Relaxed surfaces of Sr5Cd3 (I4/mcm)

Miller indices refer to the conventional cell with roughly a = 8.7 Å, c = 16.6 Å. A slab's termination, or an adsorbate's site, needn't be the most stable one. Unless it was free, the lattice is the bulk crystal's, which may come from another functional.

A (001) slab (24 Cd and 40 Sr atoms), relaxed in RPBE with the first 32 atoms held:
64
Lattice="12.6801 0 0 0 12.6801 0 0 0 30.4725" pbc="T T F"
Cd 0 0 7.158
Cd 6.34 0 7.158
Cd 0 6.34 7.158
Cd 6.34 6.34 7.158
Sr 3.17 1.003 8.203
Sr 7.342 3.17 8.2
Sr 11.678 3.17 8.2
Sr 3.17 5.337 8.203
Sr 9.51 7.343 8.203
Sr 1.002 9.51 8.2
Sr 5.338 9.51 8.2
Sr 9.51 11.677 8.203
Sr 0 0 10.651
Sr 6.34 0 10.651
Cd 9.51 1.6 10.651
Cd 1.6 3.17 10.651
Cd 4.74 3.17 10.651
Cd 9.51 4.74 10.651
Sr 0 6.34 10.651
Sr 6.34 6.34 10.651
Cd 3.17 7.94 10.651
Cd 7.94 9.51 10.651
Cd 11.08 9.51 10.651
Cd 3.17 11.08 10.651
Sr 3.17 1.047 13.12
Sr 7.387 3.17 13.12
Sr 11.633 3.17 13.12
Sr 3.17 5.293 13.12
Sr 9.51 7.387 13.12
Sr 1.047 9.51 13.12
Sr 5.293 9.51 13.12
Sr 9.51 11.633 13.12
Cd 0 0 14.895
Cd 6.34 0 14.895
Cd 0 6.34 14.895
Cd 6.34 6.34 14.895
Sr 9.51 1.065 16.605
Sr 1.065 3.17 16.605
Sr 5.275 3.17 16.605
Sr 9.51 5.275 16.605
Sr 3.17 7.405 16.605
Sr 7.405 9.51 16.605
Sr 11.615 9.51 16.605
Sr 3.17 11.615 16.605
Sr 0 0 18.955
Sr 6.34 0 18.955
Sr 0 6.34 18.955
Sr 6.34 6.34 18.955
Cd 3.17 1.581 19.145
Cd 7.918 3.17 19.143
Cd 11.102 3.17 19.143
Cd 3.17 4.759 19.145
Cd 9.51 7.921 19.145
Cd 1.578 9.51 19.143
Cd 4.762 9.51 19.143
Cd 9.51 11.099 19.145
Sr 9.51 0.983 21.498
Sr 0.982 3.17 21.503
Sr 5.358 3.17 21.503
Sr 9.51 5.357 21.498
Sr 3.17 7.323 21.498
Sr 7.322 9.51 21.503
Sr 11.698 9.51 21.503
Sr 3.17 11.697 21.498

A (001) slab (24 Cd and 40 Sr atoms), relaxed in RPBE with the first 32 atoms held:
64
Lattice="12.6801 0 0 0 12.6801 0 0 0 30.4725" pbc="T T F"
Sr 9.51 0.982 6.494
Sr 0.982 3.17 6.489
Sr 5.358 3.17 6.489
Sr 9.51 5.358 6.494
Sr 3.17 7.322 6.494
Sr 7.322 9.51 6.489
Sr 11.698 9.51 6.489
Sr 3.17 11.698 6.494
Cd 3.17 1.586 8.849
Cd 3.17 4.754 8.849
Cd 9.51 7.926 8.849
Cd 9.51 11.095 8.849
Cd 7.922 3.17 8.85
Cd 11.098 3.17 8.85
Cd 1.582 9.51 8.85
Cd 4.758 9.51 8.85
Sr 0 0 9.032
Sr 6.34 0 9.032
Sr 0 6.34 9.032
Sr 6.34 6.34 9.032
Sr 9.51 1.047 11.387
Sr 1.047 3.17 11.387
Sr 5.293 3.17 11.387
Sr 9.51 5.293 11.387
Sr 3.17 7.387 11.387
Sr 7.387 9.51 11.387
Sr 11.633 9.51 11.387
Sr 3.17 11.633 11.387
Cd 0 0 13.12
Cd 6.34 0 13.12
Cd 0 6.34 13.12
Cd 6.34 6.34 13.12
Sr 3.17 1.053 14.869
Sr 7.393 3.17 14.869
Sr 11.627 3.17 14.869
Sr 3.17 5.287 14.869
Sr 9.51 7.393 14.869
Sr 1.053 9.51 14.869
Sr 5.287 9.51 14.869
Sr 9.51 11.627 14.869
Sr 0 0 17.261
Sr 6.34 0 17.261
Sr 0 6.34 17.261
Sr 6.34 6.34 17.261
Cd 9.51 1.613 17.361
Cd 1.613 3.17 17.361
Cd 4.727 3.17 17.361
Cd 9.51 4.727 17.361
Cd 3.17 7.953 17.361
Cd 7.953 9.51 17.361
Cd 11.068 9.51 17.361
Cd 3.17 11.067 17.361
Sr 3.17 0.994 19.776
Sr 7.334 3.17 19.776
Sr 11.686 3.17 19.776
Sr 3.17 5.346 19.776
Sr 9.51 7.334 19.776
Sr 0.994 9.51 19.776
Sr 5.346 9.51 19.776
Sr 9.51 11.686 19.776
Cd 0 0 20.781
Cd 6.34 0 20.781
Cd 0 6.34 20.781
Cd 6.34 6.34 20.781

A (001) slab with H added as an adsorbate (24 Cd, 1 H and 40 Sr atoms), relaxed in RPBE with the first 32 atoms held:
65
Lattice="0 12.6801 0 -12.6801 0 0 0 0 30.4725" pbc="T T F"
Cd -6.34 0 7.158
Cd 0 0 7.158
Cd -6.34 6.34 7.158
Cd 0 6.34 7.158
Sr -9.51 1.003 8.203
Sr -5.338 3.17 8.2
Sr -1.002 3.17 8.2
Sr -9.51 5.337 8.203
Sr -3.17 7.343 8.203
Sr -11.678 9.51 8.2
Sr -7.342 9.51 8.2
Sr -3.17 11.677 8.203
Sr -6.34 0 10.651
Sr 0 0 10.651
Cd -3.17 1.6 10.651
Cd -11.08 3.17 10.651
Cd -7.94 3.17 10.651
Cd -3.17 4.74 10.651
Sr -6.34 6.34 10.651
Sr 0 6.34 10.651
Cd -9.51 7.94 10.651
Cd -4.74 9.51 10.651
Cd -1.6 9.51 10.651
Cd -9.51 11.08 10.651
Sr -9.51 1.047 13.12
Sr -5.293 3.17 13.12
Sr -1.047 3.17 13.12
Sr -9.51 5.293 13.12
Sr -3.17 7.387 13.12
Sr -11.633 9.51 13.12
Sr -7.387 9.51 13.12
Sr -3.17 11.633 13.12
Cd -6.348 6.347 14.937
Cd 0 6.34 14.902
Cd -6.35 12.669 14.937
Cd 0.001 12.678 14.902
Sr -3.12 1.037 16.587
Sr -11.66 3.168 16.642
Sr -7.479 3.167 16.557
Sr -3.12 5.299 16.586
Sr -9.587 7.398 16.615
Sr -5.245 9.509 16.584
Sr -9.586 11.619 16.616
Sr -1.048 9.508 16.657
Cd -4.774 3.168 18.825
Sr -6.365 6.361 18.797
Sr -6.365 12.655 18.799
Sr -0.032 0.017 19.04
Sr -0.031 6.318 19.039
Cd -7.954 9.508 19.066
Cd -9.51 1.597 19.155
Cd -1.61 3.168 19.169
Cd -9.511 4.739 19.155
Cd -3.189 7.905 19.17
Cd -11.117 9.508 19.196
Cd -3.19 11.111 19.173
Sr -7.087 3.169 21.446
Sr -5.402 9.506 21.428
Sr -3.383 1.15 21.481
Sr -11.674 3.168 21.502
Sr -3.383 5.191 21.482
Sr -9.45 7.316 21.459
Sr -1.029 9.505 21.515
Sr -9.447 11.699 21.459
H -4.662 3.17 22.356

A (001) slab with H added as an adsorbate (24 Cd, 1 H and 40 Sr atoms), relaxed in RPBE with the first 32 atoms held:
65
Lattice="0 12.6801 0 -12.6801 0 0 0 0 30.4725" pbc="T T F"
Cd -6.34 0 7.158
Cd 0 0 7.158
Cd -6.34 6.34 7.158
Cd 0 6.34 7.158
Sr -9.51 1.003 8.203
Sr -5.338 3.17 8.2
Sr -1.002 3.17 8.2
Sr -9.51 5.337 8.203
Sr -3.17 7.343 8.203
Sr -11.678 9.51 8.2
Sr -7.342 9.51 8.2
Sr -3.17 11.677 8.203
Sr -6.34 0 10.651
Sr 0 0 10.651
Cd -3.17 1.6 10.651
Cd -11.08 3.17 10.651
Cd -7.94 3.17 10.651
Cd -3.17 4.74 10.651
Sr -6.34 6.34 10.651
Sr 0 6.34 10.651
Cd -9.51 7.94 10.651
Cd -4.74 9.51 10.651
Cd -1.6 9.51 10.651
Cd -9.51 11.08 10.651
Sr -9.51 1.047 13.12
Sr -5.293 3.17 13.12
Sr -1.047 3.17 13.12
Sr -9.51 5.293 13.12
Sr -3.17 7.387 13.12
Sr -11.633 9.51 13.12
Sr -7.387 9.51 13.12
Sr -3.17 11.633 13.12
Cd -0.01 6.325 14.936
Cd -6.349 6.357 14.929
Cd -6.345 12.673 14.945
Cd -0.011 12.669 14.872
Sr -7.397 3.205 16.546
Sr -3.122 1.044 16.633
Sr -11.646 3.113 16.615
Sr -3.188 5.264 16.599
Sr -9.543 7.387 16.616
Sr -5.284 9.506 16.625
Sr -9.577 11.611 16.624
Sr -1.052 9.537 16.653
Sr -6.363 0.013 18.874
Sr -6.375 6.335 18.92
Sr -0.016 6.28 18.924
Cd -9.433 1.641 18.997
Cd -1.613 3.147 19.132
Cd -4.783 3.176 19.081
Cd -3.191 7.896 19.114
Cd -11.127 9.473 19.144
Cd -7.981 9.528 19.137
Sr -12.658 0.009 19.154
Cd -9.532 4.721 19.151
Cd -3.176 11.102 19.158
Sr -5.392 9.519 21.439
Sr -9.635 11.811 21.43
H -11.731 0.483 21.462
Sr -3.284 1.002 21.464
Sr -11.69 2.97 21.472
Sr -7.318 3.178 21.465
Sr -3.192 5.325 21.454
Sr -9.55 7.329 21.464
Sr -1.046 9.416 21.458

A (001) slab with H added as an adsorbate (24 Cd, 1 H and 40 Sr atoms), relaxed in RPBE with the first 32 atoms held:
65
Lattice="0 12.6801 0 -12.6801 0 0 0 0 30.4725" pbc="T T F"
Sr -3.17 0.982 6.494
Sr -11.698 3.17 6.489
Sr -7.322 3.17 6.489
Sr -3.17 5.358 6.494
Sr -9.51 7.322 6.494
Sr -5.358 9.51 6.489
Sr -0.982 9.51 6.489
Sr -9.51 11.698 6.494
Cd -9.51 1.586 8.849
Cd -9.51 4.754 8.849
Cd -3.17 7.926 8.849
Cd -3.17 11.095 8.849
Cd -4.758 3.17 8.85
Cd -1.582 3.17 8.85
Cd -11.098 9.51 8.85
Cd -7.922 9.51 8.85
Sr -6.34 0 9.032
Sr 0 0 9.032
Sr -6.34 6.34 9.032
Sr 0 6.34 9.032
Sr -3.17 1.047 11.387
Sr -11.633 3.17 11.387
Sr -7.387 3.17 11.387
Sr -3.17 5.293 11.387
Sr -9.51 7.387 11.387
Sr -5.293 9.51 11.387
Sr -1.047 9.51 11.387
Sr -9.51 11.633 11.387
Cd -6.34 0 13.12
Cd 0 0 13.12
Cd -6.34 6.34 13.12
Cd 0 6.34 13.12
Sr -9.54 1.032 14.842
Sr -5.238 3.17 14.832
Sr -9.54 5.308 14.842
Sr -1.049 3.17 14.899
Sr -3.127 7.388 14.892
Sr -11.621 9.51 14.894
Sr -7.399 9.51 14.875
Sr -3.127 11.632 14.892
Cd -7.953 3.17 17.116
Sr -6.315 6.353 17.208
Sr -6.315 12.667 17.208
Sr -12.64 0.034 17.327
Sr -12.64 6.306 17.327
Cd -3.191 1.635 17.408
Cd -11.059 3.17 17.373
Cd -3.191 4.705 17.408
Cd -9.502 7.929 17.386
Cd -4.703 9.51 17.365
Cd -1.559 9.51 17.363
Cd -9.502 11.091 17.386
Sr -7.338 9.51 19.703
Sr -9.362 1.151 19.829
Sr -5.721 3.17 19.849
Sr -1.078 3.17 19.8
Sr -9.362 5.189 19.829
Sr -3.089 7.354 19.751
Sr -11.655 9.51 19.785
Sr -3.089 11.666 19.751
H -8.175 3.17 20.626
Cd -12.574 0.046 20.803
Cd -12.574 6.294 20.803
Cd -6.228 6.475 20.762
Cd -6.228 12.545 20.762

A (001) slab with H added as an adsorbate (24 Cd, 1 H and 40 Sr atoms), relaxed in RPBE with the first 32 atoms held:
65
Lattice="0 12.6801 0 -12.6801 0 0 0 0 30.4725" pbc="T T F"
Cd -6.34 0 7.158
Cd 0 0 7.158
Cd -6.34 6.34 7.158
Cd 0 6.34 7.158
Sr -9.51 1.003 8.203
Sr -5.338 3.17 8.2
Sr -1.002 3.17 8.2
Sr -9.51 5.337 8.203
Sr -3.17 7.343 8.203
Sr -11.678 9.51 8.2
Sr -7.342 9.51 8.2
Sr -3.17 11.677 8.203
Sr -6.34 0 10.651
Sr 0 0 10.651
Cd -3.17 1.6 10.651
Cd -11.08 3.17 10.651
Cd -7.94 3.17 10.651
Cd -3.17 4.74 10.651
Sr -6.34 6.34 10.651
Sr 0 6.34 10.651
Cd -9.51 7.94 10.651
Cd -4.74 9.51 10.651
Cd -1.6 9.51 10.651
Cd -9.51 11.08 10.651
Sr -9.51 1.047 13.12
Sr -5.293 3.17 13.12
Sr -1.047 3.17 13.12
Sr -9.51 5.293 13.12
Sr -3.17 7.387 13.12
Sr -11.633 9.51 13.12
Sr -7.387 9.51 13.12
Sr -3.17 11.633 13.12
Cd -6.34 0 14.908
Cd 0 0 14.93
Cd -6.34 6.34 14.931
Cd 0 6.34 14.908
Sr -3.18 1.075 16.609
Sr -11.606 3.18 16.609
Sr -7.376 3.18 16.617
Sr -3.18 5.304 16.617
Sr -9.5 7.376 16.617
Sr -5.304 9.5 16.617
Sr -1.074 9.5 16.609
Sr -9.501 11.605 16.609
Sr 0 0 18.886
Sr -6.34 0 18.959
Sr -6.34 6.34 18.994
Sr 0 6.34 18.961
Cd -9.477 1.593 19.062
Cd -1.593 3.203 19.063
Cd -11.087 9.477 19.063
Cd -3.203 11.087 19.062
Cd -4.739 3.161 19.168
Cd -9.519 4.738 19.168
Cd -3.161 7.943 19.168
Cd -7.941 9.519 19.168
Sr -2.949 0.944 21.412
Sr -11.738 2.945 21.413
Sr -0.942 9.735 21.413
Sr -9.731 11.736 21.412
H 0 0 21.459
Sr -7.347 3.131 21.484
Sr -3.132 5.334 21.485
Sr -9.548 7.346 21.485
Sr -5.333 9.549 21.484
